Relaxed structures from a DFT study of the reaction SiH2Cl* → SiH2* + Cl* (decomposition of an adsorbed fragment; the group's Cl moves to a surface Si atom that is three or more bonds from its site, and its Si atom bonds to a surface Si atom that is two bonds from its site) at the two atoms of one dimer (Si-SiH2Cl and Si-Cl) on otherwise clean Si(001)-2×1, with one P atom just under the site

They can include metastable forms and reference structures, such as a clean host or a free molecule. Learned potentials proposed many of the starting structures, and made any amorphous part.

A slab (Cl2H36PSi112, net moment 1 μB), relaxed in r2SCAN+rVV10 with the first 64 atoms held:
151
Lattice="15.3748 0 0 0 15.3748 0 0 0 25" pbc="T T F"
H 1.922 0.789 6
H 5.766 0.789 6
H 9.609 0.789 6
H 13.453 0.789 6
H 1.922 3.055 6
H 5.766 3.055 6
H 9.609 3.055 6
H 13.453 3.055 6
H 1.922 4.633 6
H 5.766 4.633 6
H 9.609 4.633 6
H 13.453 4.633 6
H 1.922 6.899 6
H 5.766 6.899 6
H 9.609 6.899 6
H 13.453 6.899 6
H 1.922 8.476 6
H 5.766 8.476 6
H 9.609 8.476 6
H 13.453 8.476 6
H 1.922 10.742 6
H 5.766 10.742 6
H 9.609 10.742 6
H 13.453 10.742 6
H 1.922 12.32 6
H 5.766 12.32 6
H 9.609 12.32 6
H 13.453 12.32 6
H 1.922 14.586 6
H 5.766 14.586 6
H 9.609 14.586 6
H 13.453 14.586 6
Si 1.922 1.922 6.968
Si 5.766 1.922 6.968
Si 9.609 1.922 6.968
Si 13.453 1.922 6.968
Si 1.922 5.766 6.968
Si 5.766 5.766 6.968
Si 9.609 5.766 6.968
Si 13.453 5.766 6.968
Si 1.922 9.609 6.968
Si 5.766 9.609 6.968
Si 9.609 9.609 6.968
Si 13.453 9.609 6.968
Si 1.922 13.453 6.968
Si 5.766 13.453 6.968
Si 9.609 13.453 6.968
Si 13.453 13.453 6.968
Si 0 1.922 8.327
Si 3.844 1.922 8.327
Si 7.687 1.922 8.327
Si 11.531 1.922 8.327
Si 0 5.766 8.327
Si 3.844 5.766 8.327
Si 7.687 5.766 8.327
Si 11.531 5.766 8.327
Si 0 9.609 8.327
Si 3.844 9.609 8.327
Si 7.687 9.609 8.327
Si 11.531 9.609 8.327
Si 0 13.453 8.327
Si 3.844 13.453 8.327
Si 7.687 13.453 8.327
Si 11.531 13.453 8.327
Si 3.901 0 9.688
Si 7.669 0 9.698
Si 11.557 0.006 9.711
Si 15.338 0.001 9.697
Si 3.861 3.841 9.68
Si 7.651 3.839 9.668
Si 11.586 3.837 9.666
Si 15.339 3.843 9.682
Si 3.888 7.69 9.664
Si 7.663 7.691 9.657
Si 11.606 7.692 9.665
Si 15.352 7.688 9.672
Si 3.866 11.532 9.697
Si 7.646 11.531 9.7
Si 11.529 11.525 9.707
Si 15.311 11.531 9.689
Si 1.943 0 10.943
Si 9.62 3.782 10.905
Si 1.942 7.692 10.925
Si 9.633 7.728 10.887
Si 9.601 0.008 11.009
Si 1.913 3.849 10.964
Si 1.893 11.534 10.956
Si 9.576 11.525 11.017
Si 5.757 3.796 11.105
Si 13.455 3.824 11.128
Si 5.78 7.728 11.095
Si 13.481 7.695 11.13
Si 13.419 11.54 11.148
Si 13.454 0.004 11.163
Si 5.755 11.549 11.152
Si 5.787 15.368 11.152
Si 9.723 5.761 12.079
Si 1.911 1.917 12.281
Si 9.585 1.944 12.332
Si 1.933 5.788 12.264
Si 1.874 9.599 12.255
Si 9.558 9.564 12.316
Si 1.906 13.46 12.286
Si 9.577 13.455 12.346
Si 5.775 5.764 12.411
Si 13.511 5.756 12.501
Si 5.777 9.614 12.546
Si 13.457 9.61 12.545
Si 5.759 1.915 12.568
Si 13.408 1.931 12.575
Si 5.771 13.461 12.586
Si 13.411 13.453 12.575
P 7.891 5.764 13.406
Si 11.45 5.748 13.68
Si 3.727 9.594 13.735
Si 3.73 1.788 13.813
Si 11.369 1.859 13.839
Si 0.083 2.017 13.801
Si 0.148 5.713 13.792
Si 3.797 5.801 13.778
Si 11.415 9.574 13.78
Si 0.109 9.661 13.802
Si 0.076 13.357 13.81
Si 3.728 13.581 13.821
Si 7.762 1.98 13.851
Si 7.767 9.59 13.863
Si 7.784 13.425 13.86
Si 11.399 13.6 13.867
Si 2.83 3.805 14.529
Si 2.792 11.578 14.537
Si 10.507 11.57 14.571
Si 0.97 15.373 14.557
Si 8.55 0.028 14.915
Si 10.794 3.88 14.929
Si 8.387 4.073 14.906
Si 8.33 7.465 14.902
Si 10.745 7.613 14.908
Si 0.655 7.686 14.977
Si 3.061 7.708 14.977
Si 0.62 3.859 15.215
Si 0.582 11.515 15.229
Si 8.291 11.499 15.192
Si 3.2 0 15.29
Si 10.907 0.05 15.321
H 11.239 4.001 16.348
H 6.124 5.734 16.426
Si 7.614 5.756 16.439
H 0.198 7.673 16.396
Cl 11.4 7.525 16.88
Cl 3.827 7.761 16.91
H 8.093 5.768 17.845

A slab (Cl2H34PSi112, net moment 1 μB), relaxed in r2SCAN+rVV10 with the first 64 atoms held:
149
Lattice="15.3748 0 0 0 15.3748 0 0 0 25" pbc="T T F"
H 1.922 0.789 6
H 5.766 0.789 6
H 9.609 0.789 6
H 13.453 0.789 6
H 1.922 3.055 6
H 5.766 3.055 6
H 9.609 3.055 6
H 13.453 3.055 6
H 1.922 4.633 6
H 5.766 4.633 6
H 9.609 4.633 6
H 13.453 4.633 6
H 1.922 6.899 6
H 5.766 6.899 6
H 9.609 6.899 6
H 13.453 6.899 6
H 1.922 8.476 6
H 5.766 8.476 6
H 9.609 8.476 6
H 13.453 8.476 6
H 1.922 10.742 6
H 5.766 10.742 6
H 9.609 10.742 6
H 13.453 10.742 6
H 1.922 12.32 6
H 5.766 12.32 6
H 9.609 12.32 6
H 13.453 12.32 6
H 1.922 14.586 6
H 5.766 14.586 6
H 9.609 14.586 6
H 13.453 14.586 6
Si 1.922 1.922 6.968
Si 5.766 1.922 6.968
Si 9.609 1.922 6.968
Si 13.453 1.922 6.968
Si 1.922 5.766 6.968
Si 5.766 5.766 6.968
Si 9.609 5.766 6.968
Si 13.453 5.766 6.968
Si 1.922 9.609 6.968
Si 5.766 9.609 6.968
Si 9.609 9.609 6.968
Si 13.453 9.609 6.968
Si 1.922 13.453 6.968
Si 5.766 13.453 6.968
Si 9.609 13.453 6.968
Si 13.453 13.453 6.968
Si 0 1.922 8.327
Si 3.844 1.922 8.327
Si 7.687 1.922 8.327
Si 11.531 1.922 8.327
Si 0 5.766 8.327
Si 3.844 5.766 8.327
Si 7.687 5.766 8.327
Si 11.531 5.766 8.327
Si 0 9.609 8.327
Si 3.844 9.609 8.327
Si 7.687 9.609 8.327
Si 11.531 9.609 8.327
Si 0 13.453 8.327
Si 3.844 13.453 8.327
Si 7.687 13.453 8.327
Si 11.531 13.453 8.327
Si 3.903 0 9.686
Si 7.671 0.001 9.7
Si 11.555 0.006 9.713
Si 15.341 0 9.695
Si 3.863 3.841 9.679
Si 7.654 3.838 9.67
Si 11.586 3.836 9.666
Si 15.342 3.843 9.683
Si 3.88 7.691 9.666
Si 7.658 7.692 9.656
Si 11.602 7.693 9.666
Si 15.352 7.688 9.674
Si 3.866 11.532 9.696
Si 7.645 11.531 9.697
Si 11.53 11.525 9.705
Si 15.315 11.531 9.689
Si 9.623 3.789 10.91
Si 1.936 7.691 10.936
Si 9.627 7.731 10.886
Si 1.945 15.372 10.939
Si 9.603 0.011 11.018
Si 1.916 3.846 10.966
Si 1.896 11.534 10.958
Si 9.575 11.521 11.01
Si 5.758 3.798 11.104
Si 13.456 3.823 11.126
Si 5.774 7.73 11.092
Si 13.479 7.693 11.129
Si 5.755 11.548 11.15
Si 13.42 11.538 11.143
Si 13.456 0 11.16
Si 5.788 15.369 11.152
Si 9.722 5.768 12.084
Si 1.918 1.913 12.277
Si 9.584 1.956 12.347
Si 1.936 5.785 12.274
Si 1.878 9.599 12.266
Si 9.555 9.565 12.314
Si 9.572 13.45 12.338
Si 1.912 13.461 12.284
Si 5.772 5.768 12.405
Si 13.507 5.754 12.498
Si 5.778 9.616 12.544
Si 13.451 9.61 12.541
Si 5.758 1.915 12.569
Si 13.426 1.927 12.569
Si 13.42 13.449 12.57
Si 5.768 13.46 12.584
P 7.882 5.77 13.398
Si 11.455 5.745 13.681
Si 3.734 9.596 13.741
Si 3.73 1.786 13.813
Si 11.396 1.858 13.835
Si 0.095 2.013 13.799
Si 0.137 5.694 13.793
Si 3.803 5.8 13.781
Si 11.413 9.568 13.779
Si 0.097 9.675 13.801
Si 0.082 13.357 13.807
Si 3.729 13.582 13.822
Si 11.401 13.565 13.849
Si 7.757 1.992 13.857
Si 7.766 9.589 13.861
Si 7.781 13.402 13.857
Si 2.835 3.804 14.525
Si 2.796 11.579 14.536
Si 10.495 11.553 14.577
Si 0.983 15.369 14.551
Si 8.553 0.019 14.86
Si 10.789 3.875 14.885
Si 8.404 4.083 14.905
Si 8.328 7.467 14.896
Si 10.742 7.61 14.908
Si 0.675 7.685 14.9
Si 3.059 7.707 14.97
Si 0.625 3.848 15.218
Si 0.585 11.522 15.23
Si 8.277 11.488 15.214
Si 3.208 0 15.298
Si 10.882 0.028 15.258
H 6.128 5.725 16.406
Si 7.617 5.76 16.435
Cl 11.38 7.532 16.886
Cl 3.815 7.752 16.907
H 8.082 5.777 17.846

A slab (Cl2H34PSi112, net moment 1 μB), relaxed in r2SCAN+rVV10 with the first 64 atoms held:
149
Lattice="15.3748 0 0 0 15.3748 0 0 0 25" pbc="T T F"
H 1.922 0.789 6
H 5.766 0.789 6
H 9.609 0.789 6
H 13.453 0.789 6
H 1.922 3.055 6
H 5.766 3.055 6
H 9.609 3.055 6
H 13.453 3.055 6
H 1.922 4.633 6
H 5.766 4.633 6
H 9.609 4.633 6
H 13.453 4.633 6
H 1.922 6.899 6
H 5.766 6.899 6
H 9.609 6.899 6
H 13.453 6.899 6
H 1.922 8.476 6
H 5.766 8.476 6
H 9.609 8.476 6
H 13.453 8.476 6
H 1.922 10.742 6
H 5.766 10.742 6
H 9.609 10.742 6
H 13.453 10.742 6
H 1.922 12.32 6
H 5.766 12.32 6
H 9.609 12.32 6
H 13.453 12.32 6
H 1.922 14.586 6
H 5.766 14.586 6
H 9.609 14.586 6
H 13.453 14.586 6
Si 1.922 1.922 6.968
Si 5.766 1.922 6.968
Si 9.609 1.922 6.968
Si 13.453 1.922 6.968
Si 1.922 5.766 6.968
Si 5.766 5.766 6.968
Si 9.609 5.766 6.968
Si 13.453 5.766 6.968
Si 1.922 9.609 6.968
Si 5.766 9.609 6.968
Si 9.609 9.609 6.968
Si 13.453 9.609 6.968
Si 1.922 13.453 6.968
Si 5.766 13.453 6.968
Si 9.609 13.453 6.968
Si 13.453 13.453 6.968
Si 0 1.922 8.327
Si 3.844 1.922 8.327
Si 7.687 1.922 8.327
Si 11.531 1.922 8.327
Si 0 5.766 8.327
Si 3.844 5.766 8.327
Si 7.687 5.766 8.327
Si 11.531 5.766 8.327
Si 0 9.609 8.327
Si 3.844 9.609 8.327
Si 7.687 9.609 8.327
Si 11.531 9.609 8.327
Si 0 13.453 8.327
Si 3.844 13.453 8.327
Si 7.687 13.453 8.327
Si 11.531 13.453 8.327
Si 3.878 0.001 9.689
Si 7.657 0.001 9.693
Si 11.556 0.006 9.711
Si 15.343 0 9.691
Si 3.856 3.842 9.677
Si 7.639 3.842 9.667
Si 11.594 3.838 9.663
Si 15.355 3.843 9.678
Si 3.872 7.69 9.671
Si 7.654 7.689 9.661
Si 11.608 7.693 9.669
Si 15.368 7.688 9.681
Si 3.861 11.53 9.694
Si 7.64 11.53 9.7
Si 11.54 11.525 9.704
Si 15.327 11.531 9.687
Si 9.619 3.801 10.888
Si 9.63 7.728 10.888
Si 1.927 0 10.963
Si 9.592 0.009 11.001
Si 1.919 3.844 10.974
Si 1.942 7.691 10.967
Si 1.9 11.534 10.965
Si 9.581 11.521 11.002
Si 5.773 -0.001 11.139
Si 5.748 3.812 11.108
Si 13.469 3.835 11.117
Si 5.769 7.718 11.095
Si 13.49 7.695 11.13
Si 13.434 11.529 11.142
Si 13.458 0.001 11.153
Si 5.748 11.532 11.152
Si 9.727 5.765 12.094
Si 1.914 1.918 12.286
Si 9.571 1.959 12.312
Si 1.973 5.77 12.286
Si 1.91 9.613 12.283
Si 9.57 9.571 12.313
Si 1.909 13.455 12.284
Si 9.588 13.452 12.332
Si 5.732 5.769 12.434
Si 13.477 1.935 12.549
Si 13.537 5.761 12.502
Si 5.724 1.922 12.554
Si 5.72 9.6 12.553
Si 13.473 9.602 12.55
Si 13.468 13.448 12.558
Si 5.724 13.457 12.557
P 7.876 5.765 13.398
Si 11.477 5.763 13.686
Si 3.716 1.808 13.809
Si 0.115 2.032 13.82
Si 7.736 2.02 13.825
Si 11.42 1.958 13.765
Si 0.158 5.663 13.808
Si 3.785 5.872 13.836
Si 3.711 9.505 13.809
Si 7.733 9.504 13.825
Si 11.417 9.576 13.767
Si 0.112 9.709 13.821
Si 0.109 13.349 13.816
Si 11.436 13.449 13.809
Si 7.744 13.456 13.815
Si 3.71 13.562 13.813
Si 0.971 0.001 14.537
Si 2.888 3.844 14.526
Si 1.001 7.69 14.536
Si 2.852 11.534 14.529
Si 8.43 0.049 14.911
Si 10.741 0.029 14.885
Si 10.769 3.903 14.916
Si 8.359 4.088 14.904
Si 8.362 7.44 14.906
Si 10.774 7.626 14.915
Si 8.425 11.481 14.901
Si 10.736 11.501 14.895
Si 3.194 -0.001 15.274
Si 0.667 3.851 15.269
Si 3.227 7.695 15.279
Si 0.635 11.53 15.266
H 6.131 5.767 16.469
Si 7.621 5.764 16.461
Cl 11.396 3.909 16.894
Cl 11.408 7.62 16.892
H 8.134 5.762 17.854

A slab (Cl2H34PSi112, net moment 1 μB), relaxed in r2SCAN+rVV10 with the first 64 atoms held:
149
Lattice="15.3748 0 0 0 15.3748 0 0 0 25" pbc="T T F"
H 1.922 0.789 6
H 5.766 0.789 6
H 9.609 0.789 6
H 13.453 0.789 6
H 1.922 3.055 6
H 5.766 3.055 6
H 9.609 3.055 6
H 13.453 3.055 6
H 1.922 4.633 6
H 5.766 4.633 6
H 9.609 4.633 6
H 13.453 4.633 6
H 1.922 6.899 6
H 5.766 6.899 6
H 9.609 6.899 6
H 13.453 6.899 6
H 1.922 8.476 6
H 5.766 8.476 6
H 9.609 8.476 6
H 13.453 8.476 6
H 1.922 10.742 6
H 5.766 10.742 6
H 9.609 10.742 6
H 13.453 10.742 6
H 1.922 12.32 6
H 5.766 12.32 6
H 9.609 12.32 6
H 13.453 12.32 6
H 1.922 14.586 6
H 5.766 14.586 6
H 9.609 14.586 6
H 13.453 14.586 6
Si 1.922 1.922 6.968
Si 5.766 1.922 6.968
Si 9.609 1.922 6.968
Si 13.453 1.922 6.968
Si 1.922 5.766 6.968
Si 5.766 5.766 6.968
Si 9.609 5.766 6.968
Si 13.453 5.766 6.968
Si 1.922 9.609 6.968
Si 5.766 9.609 6.968
Si 9.609 9.609 6.968
Si 13.453 9.609 6.968
Si 1.922 13.453 6.968
Si 5.766 13.453 6.968
Si 9.609 13.453 6.968
Si 13.453 13.453 6.968
Si 0 1.922 8.327
Si 3.844 1.922 8.327
Si 7.687 1.922 8.327
Si 11.531 1.922 8.327
Si 0 5.766 8.327
Si 3.844 5.766 8.327
Si 7.687 5.766 8.327
Si 11.531 5.766 8.327
Si 0 9.609 8.327
Si 3.844 9.609 8.327
Si 7.687 9.609 8.327
Si 11.531 9.609 8.327
Si 0 13.453 8.327
Si 3.844 13.453 8.327
Si 7.687 13.453 8.327
Si 11.531 13.453 8.327
Si 3.89 0.003 9.687
Si 7.649 0.002 9.689
Si 11.535 0.006 9.703
Si 15.332 0.002 9.686
Si 3.876 3.841 9.685
Si 7.662 3.836 9.674
Si 11.597 3.837 9.666
Si 15.359 3.846 9.685
Si 3.867 7.689 9.672
Si 7.654 7.691 9.658
Si 11.586 7.694 9.667
Si 15.34 7.686 9.681
Si 3.877 11.531 9.699
Si 7.65 11.531 9.696
Si 11.542 11.523 9.702
Si 15.334 11.528 9.69
Si 1.925 0.003 10.937
Si 9.637 3.794 10.908
Si 1.918 7.686 10.949
Si 9.618 7.72 10.898
Si 9.577 0.022 10.997
Si 1.931 3.855 10.975
Si 1.912 11.526 10.968
Si 9.587 11.509 11
Si 13.436 0.012 11.135
Si 5.774 3.797 11.119
Si 13.475 3.838 11.122
Si 5.768 7.717 11.089
Si 13.456 7.681 11.133
Si 13.44 11.523 11.138
Si 5.775 0.011 11.151
Si 5.77 11.551 11.157
Si 9.741 5.762 12.104
Si 1.957 1.916 12.273
Si 9.574 1.95 12.343
Si 1.971 5.784 12.295
Si 1.91 9.595 12.279
Si 9.567 9.565 12.319
Si 1.952 13.462 12.271
Si 9.564 13.452 12.299
Si 5.794 5.767 12.425
Si 13.414 1.931 12.547
Si 13.45 5.753 12.525
Si 5.763 9.604 12.535
Si 13.428 9.597 12.547
Si 13.434 13.459 12.529
Si 5.785 1.919 12.596
Si 5.764 13.478 12.577
P 7.904 5.742 13.411
Si 3.738 1.821 13.806
Si 0.091 1.949 13.763
Si 11.408 2.098 13.839
Si 11.412 5.647 13.752
Si 0.109 5.778 13.774
Si 3.822 5.782 13.792
Si 7.745 9.496 13.844
Si 0.085 9.589 13.786
Si 3.738 9.604 13.755
Si 11.395 9.563 13.797
Si 0.09 13.435 13.767
Si 11.414 13.441 13.787
Si 3.727 13.553 13.811
Si 7.786 13.56 13.837
Si 7.795 1.982 13.895
Si 1.079 0.006 14.56
Si 10.517 0.082 14.555
Si 3.147 3.82 14.866
Si 0.83 3.856 14.877
Si 8.497 4.071 14.93
Si 8.355 7.421 14.922
Si 10.772 7.58 14.912
Si 0.797 11.521 14.886
Si 8.407 11.518 14.862
Si 10.708 11.507 14.9
Si 3.11 11.556 14.866
Si 0.739 7.68 14.96
Si 3.139 7.698 14.98
Si 8.308 0.06 15.217
Si 3.288 0.002 15.271
Si 10.893 3.925 15.288
H 6.096 5.702 16.322
Si 7.584 5.712 16.426
Cl 11.404 7.569 16.895
Cl 3.872 7.759 16.925
H 7.977 5.762 17.858

A slab (Cl2H34PSi112, net moment 1 μB), relaxed in r2SCAN+rVV10 with the first 64 atoms held:
149
Lattice="15.3748 0 0 0 15.3748 0 0 0 25" pbc="T T F"
H 1.922 0.789 6
H 5.766 0.789 6
H 9.609 0.789 6
H 13.453 0.789 6
H 1.922 3.055 6
H 5.766 3.055 6
H 9.609 3.055 6
H 13.453 3.055 6
H 1.922 4.633 6
H 5.766 4.633 6
H 9.609 4.633 6
H 13.453 4.633 6
H 1.922 6.899 6
H 5.766 6.899 6
H 9.609 6.899 6
H 13.453 6.899 6
H 1.922 8.476 6
H 5.766 8.476 6
H 9.609 8.476 6
H 13.453 8.476 6
H 1.922 10.742 6
H 5.766 10.742 6
H 9.609 10.742 6
H 13.453 10.742 6
H 1.922 12.32 6
H 5.766 12.32 6
H 9.609 12.32 6
H 13.453 12.32 6
H 1.922 14.586 6
H 5.766 14.586 6
H 9.609 14.586 6
H 13.453 14.586 6
Si 1.922 1.922 6.968
Si 5.766 1.922 6.968
Si 9.609 1.922 6.968
Si 13.453 1.922 6.968
Si 1.922 5.766 6.968
Si 5.766 5.766 6.968
Si 9.609 5.766 6.968
Si 13.453 5.766 6.968
Si 1.922 9.609 6.968
Si 5.766 9.609 6.968
Si 9.609 9.609 6.968
Si 13.453 9.609 6.968
Si 1.922 13.453 6.968
Si 5.766 13.453 6.968
Si 9.609 13.453 6.968
Si 13.453 13.453 6.968
Si 0 1.922 8.327
Si 3.844 1.922 8.327
Si 7.687 1.922 8.327
Si 11.531 1.922 8.327
Si 0 5.766 8.327
Si 3.844 5.766 8.327
Si 7.687 5.766 8.327
Si 11.531 5.766 8.327
Si 0 9.609 8.327
Si 3.844 9.609 8.327
Si 7.687 9.609 8.327
Si 11.531 9.609 8.327
Si 0 13.453 8.327
Si 3.844 13.453 8.327
Si 7.687 13.453 8.327
Si 11.531 13.453 8.327
Si 3.908 0.001 9.689
Si 7.673 0 9.698
Si 11.562 0.006 9.709
Si 15.342 0.001 9.695
Si 3.861 3.841 9.682
Si 7.65 3.84 9.667
Si 11.582 3.835 9.669
Si 15.337 3.843 9.685
Si 3.883 7.691 9.669
Si 7.664 7.693 9.661
Si 11.602 7.694 9.669
Si 15.347 7.686 9.679
Si 3.863 11.531 9.694
Si 7.636 11.53 9.689
Si 11.533 11.525 9.699
Si 15.316 11.531 9.687
Si 1.947 0.001 10.939
Si 9.612 3.799 10.906
Si 1.936 7.687 10.936
Si 9.632 7.719 10.896
Si 9.61 0.019 11.009
Si 1.912 3.847 10.967
Si 1.895 11.533 10.958
Si 9.57 11.507 10.988
Si 5.759 3.804 11.105
Si 13.453 3.83 11.133
Si 5.779 7.726 11.096
Si 13.473 7.678 11.141
Si 5.751 11.542 11.145
Si 13.422 11.531 11.139
Si 5.797 0.002 11.158
Si 13.457 0.012 11.163
Si 9.746 5.764 12.109
Si 1.922 1.914 12.28
Si 9.613 1.957 12.344
Si 1.934 5.785 12.28
Si 1.875 9.596 12.264
Si 9.547 9.565 12.309
Si 9.581 13.442 12.303
Si 1.914 13.461 12.279
Si 5.791 5.768 12.417
Si 13.468 5.747 12.531
Si 5.779 9.616 12.548
Si 13.451 9.606 12.538
Si 5.773 1.927 12.579
Si 13.413 1.935 12.58
Si 13.436 13.45 12.556
Si 5.763 13.454 12.576
P 7.901 5.763 13.407
Si 3.731 9.594 13.739
Si 3.738 1.793 13.814
Si 0.092 2.019 13.799
Si 11.426 5.646 13.752
Si 0.124 5.693 13.79
Si 3.81 5.8 13.779
Si 11.412 9.545 13.773
Si 0.096 9.673 13.802
Si 7.783 13.341 13.846
Si 0.09 13.359 13.808
Si 11.411 13.536 13.822
Si 3.727 13.58 13.823
Si 11.386 2.023 13.856
Si 7.778 2.075 13.878
Si 7.768 9.581 13.87
Si 0.981 0.003 14.549
Si 2.84 3.809 14.53
Si 2.794 11.576 14.535
Si 8.664 0.019 14.596
Si 10.482 11.527 14.564
Si 8.559 4.114 14.943
Si 8.332 7.462 14.9
Si 10.748 7.581 14.903
Si 0.675 7.681 14.897
Si 3.06 7.703 14.97
Si 10.883 0.061 15.113
Si 0.631 3.852 15.216
Si 0.584 11.521 15.232
Si 3.208 0.003 15.293
Si 10.939 3.903 15.263
Si 8.274 11.471 15.255
H 6.109 5.695 16.295
Si 7.595 5.745 16.418
Cl 11.375 7.607 16.885
Cl 3.812 7.757 16.907
H 7.967 5.8 17.855

A slab (Cl2H34PSi112, net moment 1 μB), relaxed in r2SCAN+rVV10 with the first 64 atoms held:
149
Lattice="15.3748 0 0 0 15.3748 0 0 0 25" pbc="T T F"
H 1.922 0.789 6
H 5.766 0.789 6
H 9.609 0.789 6
H 13.453 0.789 6
H 1.922 3.055 6
H 5.766 3.055 6
H 9.609 3.055 6
H 13.453 3.055 6
H 1.922 4.633 6
H 5.766 4.633 6
H 9.609 4.633 6
H 13.453 4.633 6
H 1.922 6.899 6
H 5.766 6.899 6
H 9.609 6.899 6
H 13.453 6.899 6
H 1.922 8.476 6
H 5.766 8.476 6
H 9.609 8.476 6
H 13.453 8.476 6
H 1.922 10.742 6
H 5.766 10.742 6
H 9.609 10.742 6
H 13.453 10.742 6
H 1.922 12.32 6
H 5.766 12.32 6
H 9.609 12.32 6
H 13.453 12.32 6
H 1.922 14.586 6
H 5.766 14.586 6
H 9.609 14.586 6
H 13.453 14.586 6
Si 1.922 1.922 6.968
Si 5.766 1.922 6.968
Si 9.609 1.922 6.968
Si 13.453 1.922 6.968
Si 1.922 5.766 6.968
Si 5.766 5.766 6.968
Si 9.609 5.766 6.968
Si 13.453 5.766 6.968
Si 1.922 9.609 6.968
Si 5.766 9.609 6.968
Si 9.609 9.609 6.968
Si 13.453 9.609 6.968
Si 1.922 13.453 6.968
Si 5.766 13.453 6.968
Si 9.609 13.453 6.968
Si 13.453 13.453 6.968
Si 0 1.922 8.327
Si 3.844 1.922 8.327
Si 7.687 1.922 8.327
Si 11.531 1.922 8.327
Si 0 5.766 8.327
Si 3.844 5.766 8.327
Si 7.687 5.766 8.327
Si 11.531 5.766 8.327
Si 0 9.609 8.327
Si 3.844 9.609 8.327
Si 7.687 9.609 8.327
Si 11.531 9.609 8.327
Si 0 13.453 8.327
Si 3.844 13.453 8.327
Si 7.687 13.453 8.327
Si 11.531 13.453 8.327
Si 3.889 0 9.691
Si 7.663 0.001 9.695
Si 11.567 0.007 9.707
Si 15.345 0.001 9.692
Si 3.854 3.842 9.677
Si 7.636 3.843 9.667
Si 11.587 3.837 9.668
Si 15.342 3.842 9.681
Si 3.884 7.691 9.673
Si 7.66 7.69 9.664
Si 11.612 7.693 9.668
Si 15.371 7.688 9.68
Si 3.859 11.53 9.694
Si 7.629 11.528 9.696
Si 11.534 11.525 9.704
Si 15.318 11.532 9.687
Si 9.61 3.799 10.893
Si 9.638 7.726 10.889
Si 1.934 0 10.957
Si 9.606 0.01 10.994
Si 1.911 3.843 10.966
Si 1.949 7.693 10.96
Si 1.894 11.536 10.959
Si 9.568 11.516 10.992
Si 5.745 3.812 11.109
Si 13.457 3.827 11.13
Si 5.779 7.727 11.106
Si 13.494 7.694 11.128
Si 13.425 11.538 11.145
Si 5.784 15.366 11.146
Si 13.463 0.003 11.158
Si 5.741 11.532 11.155
Si 9.727 5.764 12.096
Si 1.91 1.919 12.282
Si 9.585 1.953 12.316
Si 1.972 5.771 12.279
Si 1.914 9.614 12.279
Si 9.553 9.57 12.309
Si 9.586 13.449 12.318
Si 1.911 13.456 12.283
Si 5.74 5.77 12.434
Si 13.529 5.763 12.503
Si 13.474 9.606 12.541
Si 5.729 1.92 12.551
Si 13.446 1.927 12.571
Si 5.745 9.609 12.57
Si 5.747 13.452 12.568
Si 13.446 13.454 12.569
P 7.878 5.774 13.402
Si 11.473 5.762 13.692
Si 3.717 1.803 13.807
Si 11.389 1.876 13.809
Si 0.105 2.027 13.815
Si 7.731 2.032 13.834
Si 0.154 5.663 13.804
Si 3.786 5.873 13.831
Si 3.72 9.51 13.806
Si 11.423 9.571 13.76
Si 0.112 9.715 13.818
Si 0.101 13.352 13.813
Si 7.766 13.352 13.836
Si 3.719 13.56 13.811
Si 11.415 13.558 13.832
Si 7.759 9.592 13.856
Si 0.976 0 14.544
Si 2.884 3.842 14.527
Si 1.003 7.692 14.535
Si 2.851 11.536 14.54
Si 8.659 0.012 14.614
Si 10.5 11.547 14.574
Si 10.795 3.878 14.909
Si 8.385 4.098 14.907
Si 8.336 7.472 14.896
Si 10.747 7.629 14.913
Si 10.89 0.035 15.229
Si 8.283 11.479 15.238
Si 0.663 3.848 15.261
Si 3.23 7.698 15.272
Si 0.629 11.535 15.265
Si 3.201 15.371 15.274
H 6.134 5.758 16.441
Si 7.625 5.777 16.451
Cl 11.415 3.923 16.89
Cl 11.39 7.641 16.886
H 8.117 5.778 17.852
